Relaxed point defects in TePtO3 (Pnma)

Each is one defect in a periodic cell, named by the atoms that it adds and removes. Nearby atoms may have rearranged, and its site needn't be the most stable one. Unless it was free, the lattice is the bulk crystal's, which may come from another functional.

Te in place of one O atom (O47Pt16Te17, charge +2), loosely relaxed in r2SCAN+rVV10:
80
Lattice="0 0 -10.6661 7.8077 6.7432 -5.333 7.8077 -6.7432 -5.333" pbc="T T T"
O 14.619 0.419 -19.73
Pt 11.671 3.285 -18.509
Pt 11.815 -0.055 -18.437
O 11.186 1.603 -17.477
O 12.673 -0.441 -16.66
Te 11.382 -1.754 -15.974
Te 12.15 1.655 -15.68
O 7.985 -1.597 -15.233
O 8.333 5.123 -15.117
O 10.791 2.91 -14.97
O 10.962 -3.868 -14.937
O 10.891 0.311 -14.916
O 6.834 -3.706 -14.363
O 14.81 0.425 -14.39
O 6.801 0.454 -14.361
O 6.955 3.049 -14.384
O 12.353 -1.756 -14.18
Te 8.157 -5.159 -13.685
Te 8.191 1.705 -13.634
Te 6.887 -1.694 -13.523
Te 7.38 5.024 -13.328
Pt 3.861 -0.054 -13.193
Pt 11.68 3.28 -13.195
Pt 11.783 -0.079 -13.148
Pt 4.008 3.305 -13.132
Te 9.479 -2.308 -12.706
O 8.42 -0.42 -12.569
O 8.732 3.793 -12.632
O 3.386 1.636 -12.167
O 11.185 1.59 -12.158
O 7.363 -4.947 -11.842
O 7.243 1.764 -11.837
O 4.73 -3.045 -11.398
O 4.723 -0.473 -11.418
O 12.716 -0.425 -11.382
O 4.869 3.688 -11.359
Pt 7.968 -3.227 -10.872
Pt 7.864 -6.657 -10.839
Pt 7.733 0.09 -10.776
Pt 7.834 3.439 -10.842
Te 3.411 -1.759 -10.65
Te 11.504 -1.684 -10.492
Te 4.385 1.561 -10.404
Te 12.17 1.703 -10.384
O 8.331 -1.568 -9.767
O 8.377 5.127 -9.833
O 10.944 -3.798 -9.587
O 3.052 0.308 -9.619
O 10.978 0.318 -9.57
O 10.805 2.914 -9.635
O 6.955 -3.729 -9.106
O 6.98 3.06 -9.059
O 6.898 0.477 -8.991
O 4.383 -1.778 -8.874
O 12.463 -1.742 -8.741
Te 8.253 -4.977 -8.291
Te 8.251 1.738 -8.28
Te 7.315 -1.638 -8.023
Te 7.429 5.122 -8.031
Pt 3.922 -0.091 -7.842
Pt 4.067 3.263 -7.833
O 0.849 -0.279 -7.355
O 8.601 -2.942 -7.258
O 8.721 3.818 -7.28
O 8.586 -0.341 -7.231
O 3.462 1.61 -6.832
O 7.251 -5.04 -6.523
O 7.257 1.814 -6.526
O 4.714 -3.046 -6.079
O 4.778 -0.486 -6.051
O 4.879 3.695 -6.04
Pt 7.806 -6.688 -5.479
Pt 7.689 -3.34 -5.516
Pt 7.663 0.113 -5.509
Pt 7.83 3.458 -5.506
Te 3.408 -1.724 -5.364
Te 4.38 1.61 -5.022
O 3.024 0.339 -4.324
O 4.35 -1.76 -3.539
O 0.907 -0.332 -1.897

Te in place of one O atom (O47Pt16Te17, charge +4), loosely relaxed in r2SCAN+rVV10:
80
Lattice="0 0 -10.6661 7.8077 6.7432 -5.333 7.8077 -6.7432 -5.333" pbc="T T T"
O 14.619 0.414 -19.632
Pt 11.652 3.273 -18.576
Pt 11.759 -0.069 -18.519
O 11.16 1.598 -17.549
O 12.64 -0.444 -16.758
Te 11.364 -1.763 -16.032
Te 12.151 1.654 -15.767
O 7.925 -1.606 -15.058
O 8.277 5.113 -15.051
O 10.978 -3.87 -14.979
O 10.896 0.312 -14.988
O 10.799 2.905 -15.012
O 14.824 0.444 -14.318
O 6.727 0.457 -14.311
O 6.861 3.035 -14.333
O 6.912 -3.685 -14.2
O 12.362 -1.754 -14.248
Te 8.18 -5.141 -13.634
Te 8.181 1.836 -13.576
Te 6.651 -1.425 -13.477
Te 7.334 5.092 -13.258
Pt 3.83 -0.068 -13.246
Pt 11.778 -0.077 -13.225
Pt 3.965 3.296 -13.2
Pt 11.685 3.279 -13.243
Te 9.583 -2.278 -12.695
O 8.357 -0.537 -12.594
O 8.66 3.748 -12.604
O 3.37 1.623 -12.227
O 11.181 1.587 -12.222
O 7.419 -4.953 -11.783
O 7.222 1.743 -11.793
O 4.694 -3.049 -11.463
O 4.678 -0.489 -11.469
O 12.69 -0.445 -11.45
O 4.843 3.677 -11.443
Pt 8.06 -3.231 -10.897
Pt 7.878 -6.658 -10.766
Pt 7.746 0.051 -10.78
Pt 7.803 3.419 -10.774
Te 3.37 -1.785 -10.675
Te 11.519 -1.704 -10.559
Te 4.374 1.538 -10.467
Te 12.149 1.691 -10.442
O 8.407 -1.569 -9.771
O 8.369 5.113 -9.771
O 10.903 -3.741 -9.663
O 10.917 0.241 -9.662
O 3.037 0.304 -9.667
O 10.784 2.877 -9.697
O 7.055 -3.704 -9.139
O 6.981 0.472 -8.987
O 6.967 3.057 -8.983
O 4.378 -1.778 -8.923
O 12.398 -1.752 -8.778
Te 8.264 -4.963 -8.196
Te 8.27 1.766 -8.204
Te 7.346 -1.62 -8.02
Te 7.42 5.14 -7.978
Pt 3.915 -0.09 -7.897
Pt 4.086 3.267 -7.886
O 0.861 -0.331 -7.27
O 8.541 -2.944 -7.153
O 8.604 -0.349 -7.151
O 8.687 3.81 -7.194
O 3.457 1.617 -6.891
O 7.252 1.777 -6.462
O 7.237 -5.016 -6.432
O 4.723 -3.062 -6.118
O 4.767 -0.477 -6.096
O 4.881 3.693 -6.09
Te 3.402 -1.74 -5.452
Pt 7.775 -6.685 -5.404
Pt 7.658 -3.327 -5.384
Pt 7.667 0.089 -5.436
Pt 7.786 3.44 -5.43
Te 4.357 1.6 -5.078
O 3.001 0.358 -4.369
O 4.352 -1.768 -3.598
O 0.891 -0.328 -1.815

Te in place of one O atom (O47Pt16Te17, charge -2), loosely relaxed in r2SCAN+rVV10:
80
Lattice="0 0 -10.6661 7.8077 6.7432 -5.333 7.8077 -6.7432 -5.333" pbc="T T T"
O 14.582 0.285 -19.82
Pt 11.707 0.026 -18.48
Pt 11.703 3.323 -18.484
O 11.141 1.675 -17.456
O 12.622 -0.372 -16.741
Pt 15.546 0.02 -16.249
Te 11.377 -1.69 -15.948
Te 12.153 1.689 -15.69
O 8.307 -1.687 -15.212
O 8.3 5.068 -15.213
O 10.849 0.392 -14.967
O 10.834 2.957 -14.971
O 10.867 -3.714 -14.884
O 6.757 -3.622 -14.492
O 7.004 0.408 -14.481
O 6.998 2.958 -14.486
O 14.771 0.404 -14.428
O 12.419 -1.543 -14.238
Te 8.144 -5.036 -13.803
Te 8.309 1.69 -13.648
Te 7.272 -1.667 -13.458
Te 7.278 5.053 -13.458
Pt 11.713 0.04 -13.175
Pt 11.709 3.314 -13.184
Pt 11.707 -3.238 -13.086
Pt 3.99 -0.072 -12.99
Pt 3.998 3.424 -12.988
O 8.536 -2.985 -12.737
O 8.638 -0.389 -12.681
O 8.635 3.759 -12.695
O 11.056 1.677 -12.147
O 3.495 1.679 -11.999
O 7.151 -5.05 -11.941
O 7.291 1.69 -11.89
O 4.804 -3.012 -11.411
O 12.518 -0.32 -11.364
O 4.934 -0.392 -11.215
O 4.927 3.76 -11.211
Pt 7.739 -3.378 -10.918
Pt 7.819 0 -10.883
Pt 15.56 -0.008 -10.901
Pt 7.822 3.381 -10.889
Te 3.559 -1.675 -10.631
Te 11.31 -1.729 -10.587
Te 12.084 1.677 -10.368
Te 4.385 1.685 -10.184
O 8.308 -1.704 -9.886
O 8.311 5.088 -9.889
O 3.065 0.328 -9.556
O 10.795 0.378 -9.579
O 10.79 2.975 -9.583
O 10.953 -3.731 -9.401
O 6.966 -3.76 -9.096
O 6.968 0.394 -9.086
O 6.978 2.986 -9.091
O 4.609 -1.847 -8.911
O 12.264 -1.655 -8.774
Te 8.293 1.683 -8.375
Te 8.282 -5.053 -8.344
Te 7.386 -1.707 -8.064
Te 7.396 5.08 -8.069
Pt 3.9 -0.15 -7.756
O 0.734 -0.396 -7.39
O 8.721 -0.42 -7.362
O 8.726 3.793 -7.366
O 8.702 -3.014 -7.33
O 7.241 -5.052 -6.587
Te 2.626 1.677 -6.648
O 7.364 1.689 -6.584
O 4.709 -3.066 -6.044
O 4.854 -0.51 -5.968
O 4.869 3.869 -5.978
Pt 7.749 -3.349 -5.57
Pt 7.871 0.003 -5.578
Pt 7.872 3.375 -5.58
Te 3.488 -1.673 -5.256
Te 4.592 1.652 -4.577
O 3.118 0.317 -4.074
O 4.449 -1.738 -3.445
O 0.892 -0.358 -1.991

Te in place of one O atom (O47Pt16Te17, charge -4), loosely relaxed in r2SCAN+rVV10:
80
Lattice="0 0 -10.6661 7.8077 6.7432 -5.333 7.8077 -6.7432 -5.333" pbc="T T T"
O 14.472 -0.072 -19.968
Pt 11.752 0.031 -18.541
O 11.276 1.682 -17.503
O 12.68 -0.367 -16.81
Pt 15.449 0.016 -16.059
Te 11.403 -1.666 -16.017
Te 12.302 1.679 -15.73
O 8.406 -1.616 -15.141
O 10.895 0.369 -15.063
O 10.882 2.977 -15.069
O 8.426 4.999 -15.145
O 10.88 -3.692 -15.01
O 6.603 -3.251 -14.646
O 7.028 0.428 -14.414
O 7.032 2.942 -14.442
O 12.442 -1.556 -14.305
O 14.778 0.378 -14.205
Te 7.94 -4.943 -13.839
Te 8.324 1.712 -13.539
Te 7.205 -1.611 -13.431
Te 7.227 5.065 -13.438
Pt 11.711 0.024 -13.254
Pt 11.692 3.327 -13.258
Pt 3.952 -3.412 -13.206
Pt 11.635 -3.245 -13.183
Pt 3.982 -0.055 -13.09
Pt 3.989 3.419 -13.092
O 8.322 -3.015 -12.64
O 8.649 -0.399 -12.591
O 8.626 3.714 -12.6
O 11.068 1.672 -12.216
O 3.502 1.685 -12.096
O 7.269 1.677 -11.806
O 4.873 -3.006 -11.469
O 6.761 -5.057 -11.385
O 12.496 -0.329 -11.436
O 4.918 -0.391 -11.314
O 4.935 3.761 -11.327
Pt 7.832 -0.027 -10.787
Pt 7.824 3.372 -10.788
Pt 7.64 -3.386 -10.725
Te 3.575 -1.72 -10.694
Te 11.253 -1.714 -10.656
Te 12.118 1.669 -10.45
Te 4.379 1.677 -10.286
O 8.405 -1.698 -9.807
O 8.381 5.056 -9.797
O 3.044 0.329 -9.686
O 10.826 0.396 -9.631
O 10.837 2.964 -9.628
O 10.926 -3.729 -9.501
O 4.597 -1.828 -8.969
O 6.942 0.409 -9.013
O 6.964 3.003 -8.984
O 6.981 -3.753 -8.867
O 12.221 -1.664 -8.858
Te 8.265 1.667 -8.351
Te 8.36 -5.065 -8.265
Te 7.453 -1.786 -7.866
Pt 3.809 -0.13 -7.865
Te 7.495 5.109 -7.926
O 8.906 -3.06 -7.295
O 0.591 -0.421 -7.251
O 8.775 -0.418 -7.267
O 8.814 3.785 -7.284
Te 2.44 1.681 -6.829
O 7.37 -5.061 -6.505
O 7.362 1.692 -6.538
O 4.679 -3.061 -6.115
O 4.776 -0.511 -6.086
O 4.792 3.862 -6.067
Pt 7.836 -3.256 -5.539
Pt 7.918 0.047 -5.503
Pt 7.934 3.341 -5.517
Pt 7.857 6.634 -5.539
Te 3.447 -1.686 -5.323
Te 4.521 1.679 -4.806
O 3.119 0.348 -4.166
O 4.413 -1.714 -3.525
O 1.085 -0.343 -1.971

Te in place of one O atom (O47Pt16Te17, charge +3, atomic moments summing to 0.8 μB), loosely relaxed in r2SCAN+rVV10:
80
Lattice="0 0 -10.6661 7.8077 6.7432 -5.333 7.8077 -6.7432 -5.333" pbc="T T T"
O 14.617 0.399 -19.665
Pt 11.661 3.282 -18.552
Pt 11.783 -0.056 -18.484
O 11.166 1.606 -17.52
O 12.655 -0.438 -16.715
Te 11.374 -1.758 -16.012
Te 12.145 1.65 -15.73
O 7.887 -1.602 -15.101
O 8.29 5.109 -15.069
O 10.984 -3.871 -14.967
O 10.885 0.313 -14.966
O 10.788 2.908 -15
O 6.877 3.033 -14.354
O 14.836 0.437 -14.341
O 6.724 0.463 -14.32
O 6.858 -3.706 -14.243
O 12.36 -1.749 -14.221
Te 8.158 -5.13 -13.666
Te 8.181 1.811 -13.597
Te 6.683 -1.453 -13.481
Te 7.34 5.085 -13.278
Pt 3.841 -0.061 -13.231
Pt 11.771 -0.072 -13.197
Pt 3.985 3.303 -13.175
Pt 11.679 3.282 -13.229
Te 9.545 -2.34 -12.742
O 8.348 -0.538 -12.619
O 8.667 3.746 -12.62
O 3.38 1.629 -12.207
O 11.175 1.594 -12.199
O 7.394 -4.966 -11.809
O 7.229 1.739 -11.81
O 4.694 -0.486 -11.455
O 4.708 -3.047 -11.438
O 12.681 -0.428 -11.421
O 4.86 3.686 -11.412
Pt 8.019 -3.244 -10.897
Pt 7.879 -6.666 -10.796
Pt 7.746 0.045 -10.795
Pt 7.812 3.414 -10.793
Te 3.383 -1.777 -10.67
Te 11.48 -1.688 -10.528
Te 4.384 1.547 -10.449
Te 12.155 1.692 -10.421
O 8.382 -1.58 -9.775
O 8.373 5.108 -9.792
O 3.048 0.306 -9.66
O 10.799 2.915 -9.682
O 10.913 -3.784 -9.63
O 10.938 0.309 -9.615
O 7.025 -3.713 -9.118
O 6.978 0.472 -9.005
O 6.974 3.052 -9.003
O 4.38 -1.778 -8.911
O 12.431 -1.742 -8.77
Te 8.265 -4.964 -8.215
Te 8.273 1.76 -8.224
Te 7.333 -1.627 -8.028
Te 7.424 5.139 -7.996
Pt 3.921 -0.088 -7.885
Pt 4.087 3.268 -7.869
O 0.86 -0.33 -7.298
O 8.545 -2.94 -7.168
O 8.585 -0.344 -7.166
O 8.696 3.813 -7.217
O 3.463 1.615 -6.876
O 7.24 -5.03 -6.456
O 7.247 1.79 -6.488
O 4.725 -3.05 -6.117
O 4.77 -0.481 -6.09
O 4.866 3.702 -6.065
Pt 7.64 0.1 -5.457
Pt 7.793 3.443 -5.453
Pt 7.783 -6.698 -5.428
Pt 7.643 -3.336 -5.411
Te 3.404 -1.736 -5.432
Te 4.359 1.614 -5.059
O 3.011 0.342 -4.358
O 4.357 -1.762 -3.583
O 0.902 -0.332 -1.84

Te in place of one O atom (O47Pt16Te17, charge +1, atomic moments summing to 0.8 μB), loosely relaxed in r2SCAN+rVV10:
80
Lattice="0 0 -10.6661 7.8077 6.7432 -5.333 7.8077 -6.7432 -5.333" pbc="T T T"
O 14.568 0.359 -19.703
Pt 11.791 -0.046 -18.486
Pt 11.651 3.302 -18.543
O 11.176 1.613 -17.508
O 12.655 -0.424 -16.709
Te 11.384 -1.744 -15.992
Te 12.152 1.656 -15.722
O 8.083 -1.597 -15.203
O 8.34 5.11 -15.084
O 11.011 -3.846 -14.963
O 10.809 2.919 -15.001
O 10.899 0.317 -14.944
O 14.792 0.411 -14.359
O 6.842 0.484 -14.394
O 6.969 3.053 -14.351
O 6.851 -3.738 -14.343
O 12.386 -1.725 -14.217
Te 8.135 -5.183 -13.688
Te 8.219 1.679 -13.579
Te 7.009 -1.62 -13.463
Te 7.366 5.002 -13.302
Pt 11.8 -0.059 -13.178
Pt 3.847 -0.038 -13.229
Pt 3.999 3.329 -13.178
Pt 11.681 3.289 -13.217
Te 9.394 -2.677 -12.634
O 8.417 -0.302 -12.575
O 8.728 3.793 -12.576
O 11.183 1.601 -12.183
O 3.396 1.657 -12.196
O 7.285 -5.014 -11.812
O 7.221 1.781 -11.797
O 4.723 -0.461 -11.462
O 4.728 -3.029 -11.439
O 12.735 -0.396 -11.412
O 4.873 3.717 -11.41
Pt 7.844 -6.687 -10.811
Pt 7.836 -3.317 -10.785
Pt 7.704 0.092 -10.764
Pt 7.831 3.44 -10.795
Te 3.422 -1.747 -10.671
Te 11.503 -1.673 -10.577
Te 4.415 1.579 -10.447
Te 12.158 1.718 -10.401
O 8.25 -1.608 -9.754
O 8.394 5.117 -9.781
O 10.78 2.923 -9.665
O 10.951 -3.779 -9.641
O 3.096 0.328 -9.642
O 10.954 0.322 -9.62
O 6.837 -3.738 -8.972
O 6.89 0.469 -8.958
O 6.968 3.057 -9.016
O 4.4 -1.772 -8.9
O 12.429 -1.725 -8.8
Te 8.201 -4.962 -8.26
Te 8.252 1.735 -8.272
Te 7.309 -1.621 -7.977
Te 7.442 5.124 -7.984
Pt 3.956 -0.081 -7.863
Pt 4.147 3.286 -7.87
O 0.836 -0.314 -7.31
O 8.6 -2.933 -7.236
O 8.632 -0.339 -7.247
O 8.737 3.817 -7.249
O 3.534 1.626 -6.866
O 7.234 -5.044 -6.471
O 7.283 1.801 -6.506
O 4.703 -3.036 -6.095
O 4.782 -0.48 -6.059
O 4.93 3.724 -6.06
Pt 7.706 -3.338 -5.476
Pt 7.722 0.101 -5.509
Pt 7.847 3.446 -5.472
Pt 7.788 -6.705 -5.441
Te 3.395 -1.709 -5.384
Te 4.401 1.617 -5.037
O 3.015 0.369 -4.36
O 4.305 -1.744 -3.573
O 0.913 -0.323 -1.861

Te in place of one O atom (O47Pt16Te17, charge -1, atomic moments summing to 0.7 μB), loosely relaxed in r2SCAN+rVV10:
80
Lattice="0 0 -10.6661 7.8077 6.7432 -5.333 7.8077 -6.7432 -5.333" pbc="T T T"
O 14.542 0.32 -19.819
Pt 11.71 0.023 -18.49
Pt 11.71 3.326 -18.491
O 11.151 1.675 -17.465
O 12.634 -0.367 -16.754
Pt 15.539 0.02 -16.23
Te 11.391 -1.68 -15.954
Te 12.164 1.682 -15.7
O 8.289 -1.693 -15.195
O 8.285 5.075 -15.194
O 10.858 0.391 -14.972
O 10.849 2.959 -14.974
O 10.879 -3.714 -14.91
O 6.732 -3.678 -14.487
O 6.998 0.412 -14.452
O 6.993 2.964 -14.455
O 14.772 0.403 -14.408
O 12.432 -1.539 -14.254
Te 8.032 -5.047 -13.792
Te 8.312 1.692 -13.645
Te 7.292 -1.634 -13.43
Te 7.288 5.019 -13.432
Pt 11.723 0.038 -13.181
Pt 11.718 3.312 -13.184
Pt 11.722 -3.236 -13.117
Pt 3.997 -0.067 -13.016
Pt 3.999 3.416 -13.017
O 8.52 -2.983 -12.723
O 8.66 -0.391 -12.671
O 8.654 3.766 -12.68
O 11.065 1.675 -12.149
O 3.5 1.676 -12.031
O 7.125 -5.05 -11.91
O 7.311 1.691 -11.879
O 4.821 -3.023 -11.42
O 12.531 -0.34 -11.373
O 4.929 -0.41 -11.244
O 4.926 3.764 -11.246
Pt 7.734 -3.376 -10.899
Pt 7.833 0.001 -10.872
Pt 15.552 0 -10.884
Pt 7.834 3.384 -10.875
Te 3.578 -1.703 -10.624
Te 11.308 -1.717 -10.598
Te 12.078 1.675 -10.372
Te 4.387 1.681 -10.218
O 8.32 -1.706 -9.873
O 8.321 5.092 -9.875
O 3.076 0.324 -9.578
O 10.793 0.374 -9.59
O 10.793 2.981 -9.592
O 10.933 -3.731 -9.417
O 6.968 -3.758 -9.078
O 6.98 0.394 -9.081
O 6.986 2.99 -9.083
O 4.617 -1.853 -8.921
O 12.266 -1.66 -8.792
Te 8.295 1.689 -8.351
Te 8.273 -5.052 -8.323
Te 7.397 -1.696 -8.059
Te 7.401 5.076 -8.06
Pt 3.914 -0.154 -7.783
O 0.712 -0.387 -7.381
O 8.698 -3.004 -7.301
O 8.721 -0.41 -7.338
O 8.723 3.789 -7.339
Te 2.654 1.675 -6.709
O 7.235 -5.052 -6.577
O 7.353 1.69 -6.566
O 4.723 -3.048 -6.047
O 4.846 -0.48 -5.977
O 4.852 3.836 -5.983
Pt 7.742 -3.36 -5.553
Pt 7.859 0.003 -5.56
Pt 7.859 3.377 -5.56
Te 3.497 -1.682 -5.264
Te 4.533 1.668 -4.668
O 3.118 0.334 -4.082
O 4.457 -1.734 -3.459
O 0.891 -0.36 -1.965

Te in place of one O atom (O47Pt16Te17, charge -3, atomic moments summing to 0.8 μB), loosely relaxed in r2SCAN+rVV10:
80
Lattice="0 0 -10.6661 7.8077 6.7432 -5.333 7.8077 -6.7432 -5.333" pbc="T T T"
O 14.478 0.005 -19.918
Pt 11.73 0.027 -18.548
Pt 11.736 3.329 -18.547
O 11.209 1.678 -17.516
O 12.658 -0.372 -16.816
Pt 15.51 0.008 -16.09
Te 11.398 -1.684 -16.025
Te 12.217 1.68 -15.747
O 8.384 -1.628 -15.139
O 10.882 0.388 -15.053
O 10.869 2.958 -15.059
O 8.384 5.01 -15.141
O 10.856 -3.705 -15
O 6.64 -3.34 -14.591
O 7.027 0.422 -14.413
O 7.02 2.945 -14.428
O 12.432 -1.556 -14.308
O 14.794 0.392 -14.252
Te 7.905 -5.004 -13.733
Te 8.319 1.704 -13.546
Te 7.22 -1.625 -13.421
Te 7.227 5.044 -13.428
Pt 11.717 0.028 -13.252
Pt 11.707 3.319 -13.259
Pt 11.644 -3.244 -13.184
Pt 3.987 -0.061 -13.081
Pt 3.995 3.416 -13.081
O 8.379 -3.019 -12.655
O 8.642 -0.395 -12.586
O 8.626 3.743 -12.601
O 11.074 1.672 -12.217
O 3.499 1.681 -12.088
O 7.268 1.685 -11.814
O 7.007 -5.051 -11.581
O 4.85 -3.007 -11.479
O 12.509 -0.333 -11.439
O 4.926 -0.385 -11.303
O 4.933 3.754 -11.309
Pt 7.702 -3.37 -10.754
Pt 7.818 -0.003 -10.787
Pt 7.815 3.374 -10.792
Te 3.575 -1.698 -10.703
Te 11.277 -1.72 -10.657
Te 12.111 1.671 -10.445
Te 4.37 1.676 -10.27
O 8.368 -1.672 -9.778
O 8.362 5.051 -9.786
O 3.04 0.323 -9.671
O 10.817 0.389 -9.644
O 10.823 2.966 -9.643
O 10.942 -3.734 -9.49
O 4.605 -1.835 -8.976
O 6.945 0.397 -8.999
O 6.957 2.994 -8.993
O 6.993 -3.746 -8.912
O 12.238 -1.665 -8.854
Te 8.342 -5.056 -8.25
Te 8.271 1.681 -8.336
Te 7.459 -1.737 -7.932
Pt 3.83 -0.144 -7.858
Te 7.468 5.101 -7.949
O 8.851 -3.019 -7.279
O 0.604 -0.385 -7.294
O 8.772 -0.401 -7.278
O 8.783 3.78 -7.284
Te 2.506 1.678 -6.79
O 7.34 -5.054 -6.5
O 7.359 1.69 -6.532
O 4.697 -3.061 -6.118
O 4.798 -0.508 -6.078
O 4.811 3.858 -6.074
Pt 7.814 -3.269 -5.521
Pt 7.906 0.036 -5.506
Pt 7.91 3.346 -5.511
Pt 7.822 6.653 -5.524
Te 3.465 -1.686 -5.324
Te 4.544 1.664 -4.764
O 3.123 0.335 -4.16
O 4.429 -1.722 -3.523
O 1.036 -0.355 -1.952

Te in place of one Pt atom (O48Pt15Te17, charge +2), loosely relaxed in r2SCAN+rVV10:
80
Lattice="0 0 -10.6661 7.8077 6.7432 -5.333 7.8077 -6.7432 -5.333" pbc="T T T"
O 14.941 0.524 -19.857
Pt 11.714 -0.067 -18.639
Pt 11.744 3.309 -18.633
O 11.209 1.623 -17.619
O 12.554 -0.467 -16.845
Te 11.252 -1.767 -16.102
Pt 15.528 0.047 -16.01
Te 12.159 1.561 -15.83
O 10.851 -3.844 -15.1
O 10.832 0.319 -15.063
O 10.914 2.934 -15.11
O 8.377 5.129 -15.094
O 8.306 -1.632 -15.01
O 12.218 -1.764 -14.315
O 6.983 0.462 -14.251
O 7.053 3.053 -14.302
O 6.948 -3.674 -14.194
O 14.689 0.422 -14.217
Te 8.316 1.73 -13.497
Te 8.265 -4.84 -13.326
Pt 3.908 -0.064 -13.289
Pt 11.716 -0.071 -13.285
Pt 3.878 3.306 -13.305
Pt 11.738 3.306 -13.297
Te 7.372 5.076 -13.295
Te 7.316 -1.547 -13.242
O 8.678 -0.342 -12.479
O 8.678 3.858 -12.497
O 8.588 -2.914 -12.391
O 3.371 1.615 -12.266
O 11.187 1.625 -12.285
O 7.179 -4.995 -11.669
O 7.321 1.743 -11.747
O 4.895 -3.062 -11.553
O 12.619 -0.453 -11.509
O 4.841 -0.436 -11.532
O 4.761 3.696 -11.528
Te 3.613 -1.81 -10.789
Te 11.28 -1.72 -10.78
Pt 7.803 0.051 -10.698
Pt 7.788 3.439 -10.735
Pt 7.7 -3.303 -10.625
Te 0.66 0.329 -10.624
Te 4.4 1.656 -10.513
Te 12.138 1.651 -10.49
O 10.855 0.33 -9.754
O 10.801 -3.816 -9.748
O 3.133 0.32 -9.731
O 10.828 2.932 -9.727
O 8.237 5.115 -9.674
O 8.255 -1.634 -9.646
O 4.511 -1.756 -8.964
O 12.223 -1.757 -8.987
O 6.924 2.991 -8.97
O 6.757 -3.692 -8.885
O 6.927 0.438 -8.916
Te 8.119 -4.911 -8.258
Te 8.285 1.717 -8.202
Pt 3.887 3.287 -7.969
Te 7.295 -1.546 -7.863
Pt 3.943 -0.077 -7.942
Te 7.205 4.952 -7.943
O 8.639 3.76 -7.271
O 8.556 -2.928 -7.16
O 0.746 -0.286 -7.155
O 8.679 -0.332 -7.161
O 3.364 1.604 -6.948
O 7.319 1.737 -6.402
O 7.275 -5.021 -6.349
O 4.756 -3.039 -6.17
O 4.742 3.69 -6.19
O 4.775 -0.446 -6.146
Te 3.458 -1.731 -5.425
Pt 7.829 0.065 -5.378
Pt 7.861 3.424 -5.447
Pt 7.76 -3.316 -5.341
Te 4.307 1.639 -5.143
O 3.017 0.328 -4.393
O 4.44 -1.74 -3.648
O 0.633 -0.512 -1.677

Pt in place of one O atom (O47Pt17Te16, charge -2), loosely relaxed in r2SCAN+rVV10:
80
Lattice="0 0 -10.6661 7.8077 6.7432 -5.333 7.8077 -6.7432 -5.333" pbc="T T T"
O 14.572 0.296 -19.6
Pt 11.827 -0.061 -18.604
O 11.164 1.649 -17.657
O 12.659 -0.433 -16.801
Te 11.313 -1.742 -16.182
Te 12.1 1.636 -15.851
O 10.76 0.342 -15.216
O 10.93 -3.84 -15.134
O 10.783 2.951 -15.148
O 8.321 -1.643 -15.032
O 8.248 5.095 -14.982
O 12.214 -1.685 -14.364
O 6.898 0.491 -14.256
O 6.914 -3.742 -14.244
O 14.71 0.429 -14.2
O 6.87 3.074 -14.217
Te 8.313 -5.074 -13.556
Te 8.186 1.757 -13.457
Pt 11.589 0.003 -13.385
Pt 11.645 3.328 -13.357
Pt 4.088 3.345 -13.267
Te 7.192 5.148 -13.212
Te 7.422 -1.789 -13.125
Pt 9.515 -3.047 -12.434
O 8.59 -0.249 -12.421
O 8.603 3.794 -12.44
O 3.418 1.637 -12.316
O 11.056 1.674 -12.334
O 7.2 -4.998 -11.691
O 7.194 1.763 -11.658
O 4.751 -3.028 -11.564
O 4.767 -0.459 -11.573
O 12.352 -0.401 -11.605
O 4.89 3.716 -11.465
Te 3.444 -1.745 -10.832
Pt 7.774 -6.651 -10.677
Pt 7.702 -3.297 -10.691
Te 11.147 -1.821 -10.744
Pt 15.526 0.006 -10.684
Pt 7.765 3.436 -10.654
Pt 7.74 0.09 -10.642
Te 4.391 1.594 -10.555
Te 12.084 1.593 -10.556
O 3.084 0.315 -9.789
O 10.845 3.014 -9.82
O 11.01 -3.854 -9.711
O 8.243 -1.619 -9.642
O 10.826 0.477 -9.628
O 8.327 5.125 -9.649
O 4.429 -1.768 -9.053
O 6.888 3.05 -8.852
O 6.833 -3.727 -8.834
O 12.662 -1.73 -8.755
O 6.883 0.463 -8.844
Te 8.181 -4.986 -8.153
Te 8.21 1.755 -8.143
Pt 3.966 -0.089 -8.016
Pt 4.082 3.304 -8.046
Pt 11.703 3.33 -8.02
Te 7.34 -1.629 -7.841
Te 7.37 5.155 -7.847
O 8.645 -2.943 -7.14
O 8.66 -0.351 -7.128
O 0.824 -0.244 -7.127
O 8.648 3.818 -7.101
O 3.576 1.612 -7.008
O 7.234 -5.022 -6.366
O 7.255 1.734 -6.356
O 4.745 -3.023 -6.275
O 4.824 -0.467 -6.227
O 4.793 3.749 -6.233
Te 3.469 -1.745 -5.489
Pt 7.769 -3.324 -5.348
Pt 7.784 0.043 -5.336
Pt 7.755 3.422 -5.325
Te 4.473 1.613 -5.187
O 3.109 0.355 -4.492
O 4.438 -1.731 -3.704
Pt 3.926 -0.044 -2.691
O 0.886 -0.315 -1.786
